Relaxed point defects in Bi3SbTe6 (P21/m)

Each is one defect in a periodic cell, named by the atoms that it adds and removes. Nearby atoms may have rearranged, and its site needn't be the most stable one. Unless it was free, the lattice is the bulk crystal's, which may come from another functional.

One interstitial S atom (Bi18SSb6Te36, charge -2), loosely relaxed in r2SCAN+rVV10:
61
Lattice="13.0187 0 -0.0185 0 13.0211 0 -4.3224 0 12.6018" pbc="T T T"
Sb 10.602 1.175 0.347
Sb 10.714 5.512 0.315
Sb 10.58 9.861 0.349
Te 4.577 5.387 0.815
Te 4.695 1.105 0.903
Te 4.714 9.753 0.924
Te 12.229 11.981 1.4
Te 12.2 3.283 1.577
Te 12.177 7.671 1.588
Bi 6.957 3.291 1.668
Bi 6.957 7.558 1.682
Bi 6.877 11.935 1.717
Te 8.841 1.153 2.616
Te 8.954 5.424 2.587
Te 8.828 9.715 2.642
Te 1.887 1.094 3.305
Te 1.934 5.447 3.315
Te 1.872 9.798 3.318
S 10.078 11.933 4.204
Bi -0.839 5.466 4.407
Bi -1.012 0.964 4.472
Bi -1.006 9.949 4.558
Te 5.679 3.243 4.744
Te 5.692 7.58 4.744
Te 5.773 11.93 4.771
Bi 2.747 11.943 5.352
Bi 2.635 3.235 5.471
Bi 2.645 7.633 5.466
Te 9.229 1.093 6.343
Te 9.167 5.411 6.291
Te -0.331 3.32 6.391
Te -0.301 7.54 6.432
Te 9.247 9.707 6.38
Te -0.158 11.997 6.502
Bi 6.073 1.11 7.009
Bi 6.067 5.416 6.968
Bi 6.075 9.731 6.997
Te 3.103 1.076 7.694
Te 3.096 5.436 7.704
Te 3.104 9.796 7.693
Bi 9.527 3.254 8.339
Bi 9.523 7.54 8.397
Bi 9.539 11.926 8.413
Te 6.687 3.247 9.201
Te 6.667 7.562 9.19
Te 6.677 11.912 9.176
Te -0.299 3.199 9.955
Te -0.305 7.625 9.997
Te -0.28 11.916 10.022
Bi 1.774 1.095 10.833
Bi 1.749 5.414 10.757
Bi 1.783 9.736 10.858
Te -3.519 1.042 11.101
Te -3.543 9.707 11.096
Te -3.507 5.393 11.182
Te 3.934 3.28 11.551
Te 3.942 7.544 11.564
Te 3.978 11.922 11.643
Sb -1.953 11.87 12.324
Sb -1.82 3.226 12.368
Sb -1.886 7.497 12.37

One interstitial S atom (Bi18SSb6Te36), loosely relaxed in r2SCAN+rVV10:
61
Lattice="13.0187 0 -0.0185 0 13.0211 0 -4.3224 0 12.6018" pbc="T T T"
Sb 10.479 5.232 0.095
Sb 10.514 1.094 0.336
Sb 10.364 10.032 0.547
Te 4.588 1.217 0.91
Te 4.737 5.476 0.863
Te 4.671 9.765 0.925
Te -0.345 6.874 1.056
Te 12.148 3.194 1.411
Te 12.156 12.055 1.589
Bi 6.889 3.305 1.732
Bi 6.892 7.613 1.75
Bi 6.711 12.095 1.755
S 11.141 8.304 2.279
Te 8.991 5.429 2.525
Te 8.854 1.116 2.654
Te 8.623 10.021 2.772
Te 1.949 1.143 3.4
Te 2.224 5.375 3.447
Te 1.928 9.819 3.364
Bi -0.645 5.429 4.092
Bi -0.845 1.146 4.389
Bi -0.83 9.959 4.422
Te 5.665 3.247 4.839
Te 5.669 7.628 4.843
Te 5.646 11.969 4.862
Bi 2.664 7.641 5.545
Bi 2.68 3.25 5.633
Bi 2.643 11.99 5.578
Te 9.104 5.426 6.228
Te -0.433 7.588 6.197
Te 9.116 1.038 6.306
Te -0.415 3.403 6.293
Te 9.13 9.792 6.322
Te -0.346 12.135 6.491
Bi 6.077 5.442 7.048
Bi 6.071 1.096 7.101
Bi 6.05 9.783 7.1
Te 3.07 5.482 7.78
Te 3.055 9.799 7.797
Te 3.093 1.062 7.866
Bi 9.528 3.249 8.273
Bi 9.524 7.576 8.257
Bi 9.502 11.925 8.404
Te 6.732 7.589 9.241
Te 6.728 3.277 9.252
Te 6.679 11.939 9.295
Te -0.12 7.645 9.766
Te -0.255 3.309 9.916
Te -0.299 11.882 9.983
Bi 1.667 1.091 10.813
Bi 1.845 5.464 10.788
Bi 1.826 9.793 10.846
Te -3.374 5.422 10.974
Te -3.528 1.055 11.081
Te -3.541 9.741 11.175
Te 3.884 3.179 11.606
Te 3.994 7.628 11.678
Te 3.875 11.996 11.7
Sb -1.67 7.598 12.11
Sb -1.886 3.189 12.239
Sb -1.916 11.866 12.319

One interstitial S atom (Bi18SSb6Te36, charge -4), relaxed in r2SCAN+rVV10:
61
Lattice="13.0187 0 -0.0185 0 13.0211 0 -4.3224 0 12.6018" pbc="T T T"
Sb 10.481 5.786 0.17
Te 4.307 5.411 0.672
Te 4.692 1.159 0.803
Sb 10.625 10.242 0.815
Te 4.621 9.936 0.863
Sb 10.799 1.365 1.147
Te 12.25 3.816 1.285
Te 12.163 7.718 1.45
Bi 6.535 7.55 1.543
Bi 6.702 3.455 1.601
Te 0.063 11.534 1.647
Bi 7.318 11.975 1.991
Te 8.792 5.605 2.467
S 9.945 11.954 2.55
Te 8.473 9.252 2.751
Te 8.693 1.858 2.973
Te 2.196 1.054 3.334
Te 2.031 5.389 3.457
Te 2.214 9.462 3.578
Bi -0.697 0.679 3.74
Bi -0.853 5.343 4.126
Bi -0.647 9.629 4.323
Te 5.548 3.205 4.793
Te 5.591 7.479 4.778
Te 5.69 11.903 4.823
Bi 2.514 3.129 5.573
Bi 2.661 11.819 5.607
Bi 2.666 7.423 5.744
Te -0.572 3.019 5.952
Te 9.087 5.335 6.179
Te 9.156 0.955 6.328
Te -0.42 7.409 6.334
Te 9.208 9.804 6.266
Te -0.321 11.727 6.321
Bi 6.085 1.025 7.01
Bi 6.078 5.325 7.006
Bi 6.146 9.71 6.993
Te 3.07 0.977 7.768
Te 3.179 9.715 7.848
Te 3.123 5.181 7.912
Bi 9.568 7.494 8.235
Bi 9.529 3.172 8.284
Bi 9.514 11.884 8.428
Te 6.721 3.208 9.218
Te 6.736 7.554 9.166
Te 6.652 11.844 9.191
Te -0.282 3.283 9.723
Te -0.303 7.777 9.839
Te -0.251 12.117 9.764
Bi 1.713 5.491 10.698
Bi 1.798 1.15 10.791
Bi 1.741 9.968 10.81
Te -3.521 5.518 10.913
Te -3.623 1.059 11.026
Te -3.567 9.819 10.987
Te 3.758 7.734 11.548
Te 3.867 3.382 11.628
Te 3.894 12.058 11.687
Sb -1.823 3.247 12.113
Sb -1.884 11.951 12.124
Sb -1.891 7.643 12.184

One interstitial S atom (Bi18SSb6Te36, charge -3, atomic moments summing to 0.6 μB), relaxed in r2SCAN+rVV10:
61
Lattice="13.0187 0 -0.0185 0 13.0211 0 -4.3224 0 12.6018" pbc="T T T"
Sb 10.472 5.691 0.272
Te 4.334 5.421 0.696
Te 4.708 1.114 0.807
Sb 10.578 10.177 0.782
Sb 10.527 1.214 0.938
Te 4.668 9.922 0.863
Te 12.19 3.577 1.36
Te 12.179 7.677 1.479
Bi 6.67 3.427 1.607
Bi 6.579 7.541 1.557
Te -0.018 11.692 1.562
Bi 7.248 11.945 1.964
S 9.919 11.992 2.438
Te 8.772 5.562 2.54
Te 8.518 9.263 2.797
Te 8.651 1.794 2.967
Te 2.245 1.076 3.346
Te 2.017 5.391 3.404
Te 2.204 9.55 3.49
Bi -0.626 0.863 3.856
Bi -0.85 5.365 4.137
Bi -0.653 9.708 4.194
Te 5.593 3.213 4.815
Te 5.603 7.485 4.793
Te 5.71 11.892 4.855
Bi 2.585 3.187 5.573
Bi 2.705 11.85 5.587
Bi 2.656 7.469 5.661
Te -0.517 3.092 6.045
Te -0.372 11.931 6.144
Te 9.101 5.341 6.212
Te -0.45 7.519 6.249
Te 9.156 0.97 6.336
Te 9.195 9.792 6.312
Bi 6.089 5.346 7.044
Bi 6.136 9.699 7.029
Bi 6.097 1.028 7.05
Te 3.076 1.01 7.757
Te 3.127 9.719 7.812
Te 3.109 5.269 7.887
Bi 9.54 3.175 8.299
Bi 9.577 7.504 8.26
Bi 9.5 11.904 8.449
Te 6.732 3.207 9.245
Te 6.751 7.544 9.208
Te 6.644 11.852 9.227
Te -0.215 12.047 9.733
Te -0.274 3.293 9.777
Te -0.264 7.717 9.835
Bi 1.749 5.478 10.726
Bi 1.787 1.127 10.776
Bi 1.759 9.921 10.803
Te -3.594 1.05 11.021
Te -3.525 5.475 10.988
Te -3.566 9.785 10.974
Te 3.894 3.343 11.644
Te 3.832 7.692 11.578
Te 3.883 12.018 11.672
Sb -1.897 11.908 12.116
Sb -1.828 3.24 12.16
Sb -1.874 7.617 12.167

One interstitial S atom (Bi18SSb6Te36, charge -1, atomic moments summing to 0.6 μB), loosely relaxed in r2SCAN+rVV10:
61
Lattice="13.0187 0 -0.0185 0 13.0211 0 -4.3224 0 12.6018" pbc="T T T"
Sb 10.592 1.219 0.314
Sb 10.64 5.566 0.325
Sb 10.622 9.917 0.366
Te 4.71 1.162 0.877
Te 4.66 5.478 0.862
Te 4.702 9.809 0.93
Te 12.19 3.327 1.54
Te 12.232 12.046 1.455
Te 12.18 7.692 1.583
Bi 6.949 3.331 1.666
Bi 6.887 7.599 1.725
Bi 6.866 12.009 1.695
Te 8.848 1.205 2.582
Te 8.923 5.485 2.618
Te 8.875 9.86 2.67
Te 1.957 1.082 3.299
Te 1.954 5.44 3.313
Te 1.863 9.784 3.342
Bi -0.909 0.965 4.322
S 9.892 11.856 4.283
Bi -0.827 5.438 4.362
Bi -0.961 9.868 4.562
Te 5.687 3.216 4.754
Te 5.69 7.556 4.789
Te 5.745 11.882 4.78
Bi 2.735 11.918 5.404
Bi 2.658 3.222 5.473
Bi 2.653 7.603 5.483
Te 9.207 0.955 6.269
Te -0.371 3.217 6.3
Te 9.17 5.351 6.321
Te -0.312 7.508 6.415
Te 9.222 9.595 6.386
Te -0.216 12.004 6.448
Bi 6.081 1.05 6.994
Bi 6.072 5.368 7.004
Bi 6.068 9.699 7.036
Te 3.101 1.071 7.701
Te 3.079 5.416 7.713
Te 3.087 9.774 7.719
Bi 9.54 3.131 8.313
Bi 9.502 7.456 8.429
Bi 9.541 11.818 8.358
Te 6.711 3.197 9.204
Te 6.65 7.523 9.227
Te 6.704 11.894 9.202
Te -0.275 3.296 9.945
Te -0.298 7.664 9.999
Te -0.255 11.969 9.993
Bi 1.794 1.152 10.806
Bi 1.778 5.481 10.778
Bi 1.78 9.791 10.859
Te -3.507 1.068 11.098
Te -3.527 9.723 11.119
Te -3.525 5.385 11.165
Te 3.958 3.327 11.56
Te 3.948 7.622 11.645
Te 3.974 11.974 11.631
Sb -1.876 3.193 12.312
Sb -1.902 11.861 12.307
Sb -1.891 7.49 12.363

One interstitial C atom (Bi18CSb6Te36, charge +2), loosely relaxed in r2SCAN+rVV10:
61
Lattice="13.0187 0 -0.0185 0 13.0211 0 -4.3224 0 12.6018" pbc="T T T"
Sb 10.481 1.379 0.209
Sb 10.388 9.612 0.22
Sb 10.541 5.5 0.269
Te 4.741 1.12 0.919
Te 4.768 5.438 0.943
Te 4.749 9.759 0.983
Te 12.199 3.343 1.475
Te 12.164 7.616 1.491
Bi 6.892 11.947 1.748
Te 12.023 11.995 1.702
Bi 6.957 3.285 1.755
Bi 6.939 7.587 1.796
C 1.228 11.96 1.919
Te 8.954 1.09 2.607
Te 8.971 5.425 2.654
Te 8.924 9.785 2.652
Te 1.778 0.792 3.031
Te 1.734 10.087 3.013
Te 2.059 5.447 3.287
Bi -0.742 5.478 4.211
Bi -0.99 1.129 4.276
Bi -0.993 9.805 4.317
Te 5.762 3.231 4.799
Te 5.781 7.583 4.825
Te 5.672 11.901 4.827
Bi 2.747 3.3 5.535
Bi 2.776 7.526 5.557
Bi 2.674 11.917 5.617
Te -0.315 3.281 6.24
Te 9.173 1.034 6.306
Te 9.249 5.401 6.337
Te -0.304 7.632 6.255
Te -0.426 11.986 6.276
Te 9.176 9.751 6.354
Bi 6.119 1.039 7.025
Bi 6.234 5.396 6.985
Bi 6.115 9.777 7.076
Te 3.114 5.413 7.618
Te 3.092 1.104 7.699
Te 3.079 9.742 7.741
Bi 9.55 3.203 8.337
Bi 9.546 7.562 8.385
Bi 9.575 11.912 8.384
Te 6.727 3.217 9.217
Te 6.715 7.561 9.235
Te 6.723 11.921 9.254
Te -0.064 11.931 9.8
Te -0.275 3.246 9.98
Te -0.282 7.624 9.995
Bi 1.747 1.015 10.823
Bi 1.611 5.422 10.861
Bi 1.745 9.839 10.875
Te -3.544 5.389 11.096
Te -3.514 9.81 11.214
Te -3.501 0.984 11.256
Te 4.064 3.299 11.667
Te 4.074 7.618 11.696
Te 3.969 11.941 11.664
Sb -1.931 3.173 12.337
Sb -1.998 7.551 12.309
Sb -1.856 11.891 12.501

One interstitial C atom (Bi18CSb6Te36, charge +4), loosely relaxed in r2SCAN+rVV10:
61
Lattice="13.0187 0 -0.0185 0 13.0211 0 -4.3224 0 12.6018" pbc="T T T"
Sb 10.821 5.5 0.129
Te 4.614 1.139 1.016
Te 4.619 9.607 1.006
Te 4.983 5.407 1.089
Te 11.643 12 1.115
Te 12.277 3.265 1.327
Te 12.269 7.671 1.34
C 9.485 11.94 1.337
Bi 7.195 3.243 1.711
Bi 7.132 7.582 1.675
Bi 6.403 11.873 2.15
Te 9.14 5.419 2.506
Te 8.867 0.63 2.629
Te 8.967 10.189 2.574
Te 1.89 1.067 3.39
Te 2.023 5.45 3.391
Te 1.898 9.842 3.399
Bi -0.928 1.153 4.266
Bi -0.786 5.491 4.308
Bi -0.919 9.789 4.311
Te 5.61 7.659 4.936
Te 5.603 3.239 4.957
Te 5.525 11.968 5.087
Bi 2.565 3.263 5.576
Bi 2.571 7.645 5.572
Bi 2.489 11.962 5.626
Te 8.998 5.422 6.238
Te 8.957 9.732 6.249
Te 8.944 1.096 6.268
Te -0.504 3.293 6.308
Te -0.485 7.638 6.35
Te -0.581 11.994 6.304
Bi 5.905 5.469 6.982
Bi 5.907 1.214 7.226
Bi 5.931 9.713 7.222
Te 2.921 5.453 7.77
Te 2.901 1.128 7.862
Te 2.916 9.776 7.86
Bi 9.567 3.269 8.211
Bi 9.537 7.571 8.231
Bi 9.511 11.924 8.197
Te 6.789 3.327 9.363
Te 6.76 7.568 9.376
Te 6.781 11.919 9.451
Te -0.223 3.194 10.033
Te -0.232 11.918 10.036
Te -0.259 7.571 10.077
Bi 1.818 1.1 10.925
Bi 1.813 5.396 10.854
Bi 1.765 9.658 10.888
Te -3.48 5.377 10.981
Te -3.224 9.688 11.042
Te -3.292 1.006 11.076
Te 3.992 3.205 11.61
Te 3.979 7.564 11.583
Sb 7.048 9.628 11.795
Sb 6.995 1.408 11.867
Te 3.961 11.889 12.036
Sb -1.972 3.261 12.352
Sb -2.023 7.412 12.443
Sb -1.465 11.898 12.569

One interstitial C atom (Bi18CSb6Te36), relaxed in r2SCAN+rVV10:
61
Lattice="13.0187 0 -0.0185 0 13.0211 0 -4.3224 0 12.6018" pbc="T T T"
Sb 11.201 10.206 -0.001
Sb 10.464 5.34 0.194
Sb 10.601 1.241 0.277
Te 4.705 5.337 0.928
Te 4.707 9.677 0.883
Te 4.795 0.832 1.005
Te 12.138 3.31 1.506
Te 12.351 12.306 1.53
Te 12.179 7.2 1.6
Bi 6.933 7.481 1.72
Bi 6.989 11.81 1.721
Bi 6.884 3.13 1.764
C 11.207 9.067 1.839
Te 8.936 0.988 2.602
Te 8.879 5.274 2.583
Te 9.17 9.399 2.633
Te 1.991 9.887 3.274
Te 1.93 1.233 3.424
Te 1.953 5.427 3.406
Bi -0.867 10.033 4.009
Bi -0.869 5.517 4.37
Bi -0.846 1.272 4.517
Te 5.636 3.309 4.816
Te 5.631 7.639 4.819
Te 5.655 11.992 4.824
Bi 2.589 7.707 5.491
Bi 2.638 3.338 5.613
Bi 2.604 12.029 5.552
Te -0.49 7.835 6.163
Te 9.115 1.127 6.306
Te 9.103 5.457 6.303
Te 9.093 9.839 6.304
Te -0.372 12.106 6.412
Te -0.369 3.401 6.51
Bi 6.03 1.144 7.047
Bi 6.03 9.833 7.015
Bi 6.024 5.494 7.059
Te 3.004 9.828 7.729
Te 3.066 1.132 7.816
Te 3.027 5.567 7.781
Bi 9.47 7.637 8.285
Bi 9.473 12.004 8.333
Bi 9.512 3.28 8.373
Te 6.685 7.631 9.247
Te 6.65 11.998 9.21
Te 6.681 3.289 9.256
Te -0.304 7.503 9.917
Te -0.302 3.15 10.028
Te -0.33 11.791 9.958
Bi 1.752 0.944 10.822
Bi 1.774 5.354 10.795
Bi 1.772 9.678 10.786
Te -3.511 1.025 11.097
Te -3.517 5.333 11.143
Te -3.507 9.655 11.304
Te 3.859 3.14 11.621
Te 3.93 7.512 11.636
Te 3.905 11.851 11.612
Sb -1.972 3.157 12.317
Sb -1.73 7.363 12.36
Sb -1.786 11.837 12.395

One interstitial C atom (Bi18CSb6Te36, charge +1, atomic moments summing to 0.6 μB), loosely relaxed in r2SCAN+rVV10:
61
Lattice="13.0187 0 -0.0185 0 13.0211 0 -4.3224 0 12.6018" pbc="T T T"
Sb 10.708 1.196 0.324
Sb 10.395 5.283 0.339
Te 4.721 5.245 0.943
Te 4.724 9.644 0.946
Te 4.786 0.819 0.951
C 10.635 8.972 1.204
Te 12.321 12.105 1.542
Te 12.202 3.297 1.581
Te 12.023 7.445 1.573
Bi 6.918 3.031 1.786
Bi 6.859 7.416 1.779
Bi 7.026 11.726 1.751
Te 8.988 0.916 2.613
Te 9.133 9.404 2.608
Te 8.838 5.209 2.706
Te 1.872 5.555 3.344
Te 1.963 9.873 3.344
Te 1.954 1.214 3.353
Bi -0.838 1.303 4.386
Bi -0.903 5.622 4.421
Bi -0.808 9.96 4.372
Te 5.649 3.41 4.787
Te 5.652 7.683 4.847
Te 5.672 12.032 4.814
Bi 2.639 3.381 5.5
Bi 2.647 7.723 5.527
Bi 2.67 12.064 5.525
Te 9.119 1.223 6.267
Te 9.113 5.543 6.347
Te 9.098 9.858 6.286
Te -0.374 3.412 6.408
Te -0.397 7.786 6.395
Te -0.382 12.092 6.371
Bi 6.025 1.244 6.987
Bi 6.025 5.538 7.092
Bi 6.027 9.887 7.052
Te 3.038 1.219 7.736
Te 3.026 5.53 7.767
Te 3.021 9.88 7.753
Bi 9.467 7.722 8.345
Bi 9.498 12.09 8.266
Bi 9.515 3.362 8.361
Te 6.672 12.12 9.133
Te 6.701 3.326 9.258
Te 6.665 7.69 9.277
Te -0.231 3.089 9.988
Te -0.284 7.446 10.019
Te -0.296 11.751 9.983
Bi 1.751 0.91 10.818
Bi 1.843 5.309 10.826
Bi 1.765 9.617 10.847
Te -3.497 0.981 11.104
Te -3.484 5.28 11.213
Te -3.452 9.571 11.288
Te 3.944 3.107 11.666
Te 3.932 7.457 11.706
Te 3.981 11.788 11.659
Sb 6.788 10.337 12.231
Sb -1.87 3.081 12.303
Sb -1.727 7.287 12.445
Sb -1.84 11.816 12.38

One interstitial C atom (Bi18CSb6Te36, charge +3, atomic moments summing to 0.6 μB), loosely relaxed in r2SCAN+rVV10:
61
Lattice="13.0187 0 -0.0185 0 13.0211 0 -4.3224 0 12.6018" pbc="T T T"
Sb 10.469 1.391 0.193
Sb 10.367 9.606 0.211
Sb 10.544 5.508 0.283
Te 4.692 1.093 0.921
Te 4.752 5.438 0.946
Te 4.7 9.795 0.972
Te 12.18 3.349 1.481
Te 12.149 7.615 1.495
Bi 6.902 11.954 1.746
Te 12.065 11.985 1.66
Bi 6.935 3.28 1.765
Bi 6.911 7.587 1.795
C 1.254 11.947 1.956
Te 8.964 1.091 2.601
Te 8.932 5.433 2.647
Te 8.913 9.782 2.645
Te 1.821 0.779 3.026
Te 1.768 10.077 3.022
Te 2.054 5.441 3.296
Bi -0.748 5.484 4.22
Bi -0.964 1.133 4.293
Bi -0.986 9.819 4.331
Te 5.764 3.238 4.803
Te 5.79 7.573 4.826
Te 5.686 11.902 4.823
Bi 2.763 3.309 5.541
Bi 2.788 7.518 5.556
Bi 2.708 11.912 5.636
Te -0.312 3.285 6.243
Te 9.184 1.039 6.276
Te 9.236 5.403 6.316
Te -0.293 7.638 6.254
Te 9.184 9.749 6.324
Te -0.389 11.984 6.307
Bi 6.132 1.042 7.023
Bi 6.233 5.395 6.997
Bi 6.129 9.772 7.07
Te 3.106 5.404 7.621
Te 3.108 1.092 7.715
Te 3.096 9.735 7.749
Bi 9.571 3.208 8.31
Bi 9.582 11.91 8.346
Bi 9.562 7.556 8.358
Te 6.756 3.21 9.217
Te 6.736 7.563 9.234
Te 6.747 11.919 9.238
Te -0.17 11.939 9.896
Te -0.281 3.249 9.983
Te -0.286 7.62 10
Bi 1.756 1.034 10.839
Bi 1.601 5.425 10.861
Bi 1.751 9.83 10.878
Te -3.557 5.395 11.085
Te -3.514 9.81 11.231
Te -3.515 0.992 11.26
Te 3.968 11.942 11.65
Te 4.043 3.275 11.665
Te 4.051 7.628 11.68
Sb -1.949 3.191 12.328
Sb -2 7.539 12.313
Sb -1.872 11.893 12.479

One interstitial Cu atom (Bi18CuSb6Te36, charge +3), relaxed in r2SCAN+rVV10:
61
Lattice="13.0187 0 -0.0185 0 13.0211 0 -4.3224 0 12.6018" pbc="T T T"
Sb 10.652 1.128 0.321
Sb 10.659 5.455 0.32
Sb 10.672 9.805 0.305
Te 4.688 1.063 0.911
Te 4.67 5.401 0.921
Te 4.681 9.77 0.933
Te 12.263 3.263 1.519
Te 12.252 7.605 1.514
Te 12.252 11.953 1.521
Bi 6.913 3.241 1.691
Bi 6.979 7.581 1.676
Bi 6.993 11.94 1.661
Te 8.942 1.082 2.605
Te 8.932 5.408 2.6
Te 8.949 9.749 2.595
Te 1.992 1.066 3.385
Te 1.975 5.44 3.384
Te 1.977 9.755 3.385
Cu 4.689 9.768 3.516
Bi -0.843 1.112 4.303
Bi -0.858 5.447 4.302
Bi -0.885 9.791 4.362
Te 5.603 7.701 4.744
Te 5.63 11.87 4.715
Te 5.663 3.325 4.823
Bi 2.679 3.251 5.527
Bi 2.607 7.542 5.595
Bi 2.634 11.969 5.587
Te 9.121 1.103 6.232
Te 9.096 5.452 6.248
Te -0.404 3.279 6.316
Te -0.436 7.602 6.342
Te 9.091 9.779 6.259
Te -0.412 11.963 6.336
Bi 6.064 1.167 7.072
Bi 6.057 5.434 7.148
Bi 6.088 9.816 7.152
Te 3.085 1.099 7.786
Te 3.067 5.397 7.801
Te 3.06 9.749 7.831
Bi 9.663 3.278 8.208
Bi 9.631 11.979 8.246
Bi 9.62 7.615 8.26
Te 6.775 3.255 9.18
Te 6.796 11.981 9.227
Te 6.791 7.621 9.256
Te -0.181 3.22 9.897
Te -0.19 7.58 9.943
Te -0.194 11.874 9.939
Bi 1.806 1.044 10.837
Bi 1.806 5.4 10.847
Bi 1.908 9.736 10.752
Te -3.49 1.043 11.05
Te -3.489 5.373 11.067
Te -3.51 9.72 11.083
Te 4.001 3.21 11.639
Te 4.041 7.548 11.618
Te 4.052 11.904 11.598
Sb -1.795 3.217 12.219
Sb -1.864 7.549 12.244
Sb -1.857 11.888 12.241

One interstitial Cu atom (Bi18CuSb6Te36, charge -1), loosely relaxed in r2SCAN+rVV10:
61
Lattice="13.0187 0 -0.0185 0 13.0211 0 -4.3224 0 12.6018" pbc="T T T"
Sb 10.544 1.355 0.251
Sb 10.597 5.601 0.298
Sb 10.559 10.097 0.367
Te 4.662 1.251 0.924
Te 4.698 5.565 0.932
Te 4.703 9.888 0.885
Cu 0.023 9.606 1.18
Te 12.145 3.358 1.461
Te 12.119 12.155 1.501
Bi 6.849 12.082 1.746
Bi 6.905 3.398 1.755
Te -0.493 7.135 1.779
Bi 6.917 7.728 1.75
Te 8.901 1.239 2.593
Te 8.94 5.575 2.623
Te 8.899 9.933 2.647
Te 1.896 9.689 3.169
Te 1.936 1.06 3.379
Te 2.092 5.213 3.498
Bi -0.913 9.555 4.095
Bi -0.881 1.009 4.324
Bi -0.749 5.265 4.372
Te 5.643 3.191 4.83
Te 5.627 7.569 4.818
Te 5.599 11.902 4.828
Bi 2.56 11.858 5.51
Bi 2.659 3.116 5.626
Bi 2.627 7.483 5.56
Te -0.508 11.746 6.19
Te 9.074 0.993 6.319
Te 9.121 5.366 6.325
Te -0.435 7.53 6.292
Te 9.065 9.705 6.329
Te -0.397 3.059 6.434
Bi 6.06 5.368 7.044
Bi 6.013 0.997 7.077
Bi 6.011 9.71 7.054
Te 2.989 9.692 7.748
Te 3.015 0.857 7.813
Te 3.04 5.407 7.775
Bi 9.455 11.856 8.345
Bi 9.509 3.143 8.376
Bi 9.476 7.485 8.363
Te 6.667 3.235 9.244
Te 6.654 7.558 9.244
Te 6.651 11.892 9.267
Te -0.245 7.705 9.908
Te -0.253 12.054 9.87
Te -0.265 3.391 9.974
Bi 1.773 1.153 10.848
Bi 1.784 9.856 10.793
Bi 1.791 5.532 10.864
Te -3.519 5.496 11.037
Te -3.519 1.161 11.075
Te -3.44 9.825 11.242
Te 3.925 3.382 11.651
Te 3.952 7.716 11.665
Te 3.89 12.064 11.673
Sb -1.89 3.214 12.281
Sb -1.785 7.48 12.279
Sb -1.765 11.943 12.26
